Relaxed surfaces of YZr2N3 (C2/m)

Miller indices refer to the conventional cell with roughly a = 5.7 Å, b = 9.9 Å, c = 5.7 Å, beta = 109.5°. A slab's termination, or an adsorbate's site, needn't be the most stable one. Unless it was free, the lattice is the bulk crystal's, which may come from another functional.

A (10-1) slab (24 N, 8 Y and 16 Zr atoms), relaxed in RPBE:
48
Lattice="6.6676 0 0 0 9.9761 0 0 0 22.4717" pbc="T T F"
N 1.779 0 7.732
N 4.885 0 7.724
Y 6.666 1.692 7.688
N 1.711 3.378 7.678
N 4.957 3.373 7.727
N 1.711 6.598 7.678
N 4.957 6.603 7.727
Y 6.666 8.284 7.688
Zr 3.339 1.659 7.856
Zr 3.338 4.988 7.878
Zr 6.644 4.988 7.885
Zr 3.339 8.317 7.856
N 3.358 1.628 9.932
N 3.358 8.348 9.932
N 6.625 1.629 9.991
N 3.401 4.988 9.995
N 6.593 4.988 10.008
N 6.625 8.347 9.991
Zr 1.607 0 10.104
Zr 5.034 0 10.12
Y 1.646 3.316 10.116
Zr 5.012 3.315 10.111
Y 1.646 6.66 10.116
Zr 5.012 6.662 10.111
Y 3.33 1.672 12.355
Zr 6.632 1.674 12.36
Zr 3.37 4.988 12.367
Zr 6.61 4.988 12.352
Y 3.33 8.304 12.355
Zr 6.632 8.303 12.36
N 1.575 0 12.476
N 5.05 0 12.464
N 1.618 3.36 12.54
N 5.018 3.359 12.48
N 1.618 6.616 12.54
N 5.018 6.617 12.48
Zr 1.638 0 14.593
Zr 5 0 14.587
Zr 1.637 3.329 14.615
Zr 1.637 6.647 14.615
N 0.02 1.615 14.745
N 0.091 4.988 14.748
N 3.197 4.988 14.74
N 0.02 8.361 14.745
N 3.265 1.61 14.793
Y 4.978 3.296 14.784
Y 4.978 6.68 14.784
N 3.265 8.366 14.793

A (10-1) slab with C added as an adsorbate (1 C, 24 N, 8 Y and 16 Zr atoms), relaxed in RPBE with the first 24 atoms held:
49
Lattice="6.6676 0 0 0 9.9761 0 0 0 22.4717" pbc="T T F"
Y 6.666 1.692 6.438
N 1.711 3.378 6.428
N 1.711 6.598 6.428
Y 6.666 8.284 6.438
N 1.779 0 6.482
N 4.885 0 6.474
N 4.957 3.373 6.477
N 4.957 6.603 6.477
Zr 3.339 1.659 6.606
Zr 3.338 4.988 6.628
Zr 6.644 4.988 6.635
Zr 3.339 8.317 6.606
N 3.358 1.628 8.682
N 6.625 1.629 8.741
N 3.401 4.988 8.745
N 3.358 8.348 8.682
N 6.625 8.347 8.741
N 6.593 4.988 8.758
Zr 1.607 0 8.854
Zr 5.034 0 8.87
Y 1.646 3.316 8.866
Zr 5.012 3.315 8.861
Y 1.646 6.66 8.866
Zr 5.012 6.662 8.861
Y 3.322 1.683 11.125
Zr 6.628 1.681 11.112
Zr 6.59 4.988 11.112
Y 3.322 8.293 11.125
Zr 6.628 8.295 11.112
N 1.577 0 11.248
N 5.04 0 11.241
N 5.009 3.358 11.232
Zr 3.321 4.988 11.207
N 5.009 6.618 11.232
N 1.589 3.345 11.291
N 1.589 6.631 11.291
N 3.239 4.988 13.244
Zr 1.642 0 13.364
Zr 4.985 0 13.354
N 0.057 4.988 13.445
N 0.009 1.627 13.508
N 3.264 1.576 13.526
Zr 1.611 3.344 13.47
Zr 1.611 6.632 13.47
N 0.009 8.349 13.508
N 3.264 8.4 13.526
Y 4.953 3.303 13.631
Y 4.953 6.673 13.631
C 3.082 4.988 14.61

A (10-1) slab with C added as an adsorbate (1 C, 24 N, 8 Y and 16 Zr atoms), relaxed in RPBE with the first 24 atoms held:
49
Lattice="6.6676 0 0 0 9.9761 0 0 0 22.4717" pbc="T T F"
Y 6.666 1.692 6.438
N 1.711 3.378 6.428
N 1.711 6.598 6.428
Y 6.666 8.284 6.438
N 1.779 0 6.482
N 4.885 0 6.474
N 4.957 3.373 6.477
N 4.957 6.603 6.477
Zr 3.339 1.659 6.606
Zr 3.338 4.988 6.628
Zr 6.644 4.988 6.635
Zr 3.339 8.317 6.606
N 3.358 1.628 8.682
N 6.625 1.629 8.741
N 3.401 4.988 8.745
N 3.358 8.348 8.682
N 6.625 8.347 8.741
N 6.593 4.988 8.758
Zr 1.607 0 8.854
Zr 5.034 0 8.87
Y 1.646 3.316 8.866
Zr 5.012 3.315 8.861
Y 1.646 6.66 8.866
Zr 5.012 6.662 8.861
Y 3.342 1.675 11.119
Zr 3.38 4.984 11.12
Zr 6.616 4.984 11.116
Y 3.333 8.316 11.124
Zr 6.632 8.315 11.112
Zr 6.654 1.672 11.175
N 5.025 6.617 11.243
N 1.583 9.972 11.217
N 5.057 9.97 11.238
N 1.643 3.379 11.302
N 5.018 3.382 11.25
N 1.615 6.623 11.304
N 0.018 1.643 13.22
Zr 4.995 0.011 13.448
Zr 1.631 6.649 13.374
Zr 1.651 0.018 13.473
N 3.289 1.606 13.517
Zr 1.659 3.34 13.457
N 0.101 5.009 13.481
N 3.205 4.972 13.507
Y 4.985 6.679 13.547
N 0.037 8.337 13.461
Y 4.998 3.286 13.644
N 3.284 8.389 13.572
C 0.079 1.534 14.591

A (131) slab (24 N, 8 Y and 16 Zr atoms), relaxed in RPBE:
48
Lattice="7.4511 0 0 3.0016 8.933 0 0 0 22.4878" pbc="T T F"
N 6.26 0.395 7.697
N 1.871 1.93 7.739
N 4.842 3.272 7.686
Y 5.602 5.559 7.692
N 3.273 6.283 7.73
N 6.452 7.856 7.723
Y 4.118 8.586 7.69
N 7.902 4.819 7.752
Zr 4.126 1.128 7.885
Zr 7.103 2.612 7.904
Zr 2.575 4.082 7.874
Zr 8.583 7.06 7.867
N 8.582 7.028 9.943
N 4.059 1.088 10.004
N 7.144 2.63 10.015
N 2.56 4.111 9.952
N 5.623 5.632 10.004
N 4.173 8.552 10.007
Y 6.36 0.366 10.125
Zr 1.875 1.815 10.121
Y 4.853 3.371 10.124
Zr 7.799 4.85 10.125
Zr 3.437 6.354 10.112
Zr 6.315 7.818 10.11
Zr 4.047 1.097 12.376
Zr 7.136 2.601 12.363
Y 2.631 4.081 12.364
Zr 5.609 5.636 12.367
Y 8.575 7.085 12.363
Zr 4.17 8.566 12.378
N 6.353 0.423 12.544
N 1.861 1.819 12.484
N 4.923 3.34 12.536
N 7.791 4.821 12.473
N 3.425 6.363 12.483
N 6.312 7.832 12.481
Zr 6.352 0.392 14.621
Zr 4.908 3.37 14.614
Zr 7.832 4.84 14.584
Zr 3.358 6.323 14.602
N 7.033 2.633 14.736
N 5.613 5.521 14.749
N 4.211 1.169 14.758
Y 1.882 1.893 14.796
N 2.641 4.179 14.802
N 8.675 7.057 14.791
Y 6.367 7.799 14.797
N 4.034 8.528 14.765

A (131) slab with C added as an adsorbate (1 C, 24 N, 8 Y and 16 Zr atoms), relaxed in RPBE with the first 24 atoms held:
49
Lattice="7.4511 0 0 3.0016 8.933 0 0 0 22.4878" pbc="T T F"
N 6.26 0.395 6.447
N 4.842 3.272 6.436
Y 5.602 5.559 6.442
Y 4.118 8.586 6.44
N 1.871 1.93 6.489
N 7.902 4.819 6.502
N 3.273 6.283 6.48
N 6.452 7.856 6.473
Zr 4.126 1.128 6.635
Zr 2.575 4.082 6.624
Zr 8.583 7.06 6.617
Zr 7.103 2.612 6.654
N 2.56 4.111 8.702
N 8.582 7.028 8.693
N 4.059 1.088 8.754
N 7.144 2.63 8.765
N 5.623 5.632 8.754
N 4.173 8.552 8.757
Y 6.36 0.366 8.875
Zr 1.875 1.815 8.871
Y 4.853 3.371 8.874
Zr 7.799 4.85 8.875
Zr 3.437 6.354 8.862
Zr 6.315 7.818 8.86
Zr 7.146 2.606 11.107
Y 2.649 4.076 11.137
Zr 5.618 5.629 11.116
Y 8.579 7.102 11.128
Zr 4.173 8.582 11.136
Zr 4.097 1.119 11.213
N 1.87 1.826 11.245
N 7.806 4.828 11.237
N 3.436 6.363 11.247
N 6.31 7.835 11.245
N 6.388 0.428 11.294
N 4.939 3.364 11.301
N 4.173 1.151 13.253
Zr 7.848 4.845 13.348
Zr 3.36 6.333 13.371
Zr 6.365 0.415 13.483
N 7.084 2.656 13.46
Zr 4.942 3.357 13.483
N 2.635 4.208 13.533
N 5.633 5.528 13.511
N 8.69 7.039 13.528
N 4.034 8.53 13.508
Y 1.912 1.903 13.655
Y 6.385 7.815 13.658
C 4.334 1.225 14.623

A (131) slab with C added as an adsorbate (1 C, 24 N, 8 Y and 16 Zr atoms), relaxed in RPBE with the first 24 atoms held:
49
Lattice="7.4511 0 0 3.0016 8.933 0 0 0 22.4878" pbc="T T F"
N 6.26 0.395 6.447
N 4.842 3.272 6.436
Y 5.602 5.559 6.442
Y 4.118 8.586 6.44
N 1.871 1.93 6.489
N 7.902 4.819 6.502
N 3.273 6.283 6.48
N 6.452 7.856 6.473
Zr 4.126 1.128 6.635
Zr 2.575 4.082 6.624
Zr 8.583 7.06 6.617
Zr 7.103 2.612 6.654
N 2.56 4.111 8.702
N 8.582 7.028 8.693
N 4.059 1.088 8.754
N 7.144 2.63 8.765
N 5.623 5.632 8.754
N 4.173 8.552 8.757
Y 6.36 0.366 8.875
Zr 1.875 1.815 8.871
Y 4.853 3.371 8.874
Zr 7.799 4.85 8.875
Zr 3.437 6.354 8.862
Zr 6.315 7.818 8.86
Zr 4.055 1.101 11.128
Zr 7.122 2.609 11.115
Y 2.625 4.08 11.136
Y 8.569 7.066 11.122
Zr 4.175 8.553 11.135
N 1.868 1.811 11.239
N 7.799 4.802 11.247
Zr 5.606 5.599 11.188
N 6.35 0.415 11.299
N 4.916 3.317 11.301
N 3.42 6.361 11.257
N 6.3 7.844 11.251
N 5.595 5.559 13.232
Zr 6.349 0.39 13.376
N 4.216 1.157 13.524
N 7.036 2.595 13.461
Zr 4.928 3.372 13.491
N 2.585 4.173 13.546
Zr 7.829 4.826 13.456
Zr 3.343 6.315 13.468
N 8.701 7.064 13.544
N 4.037 8.526 13.489
Y 1.881 1.88 13.557
Y 6.37 7.774 13.664
C 5.614 5.42 14.607
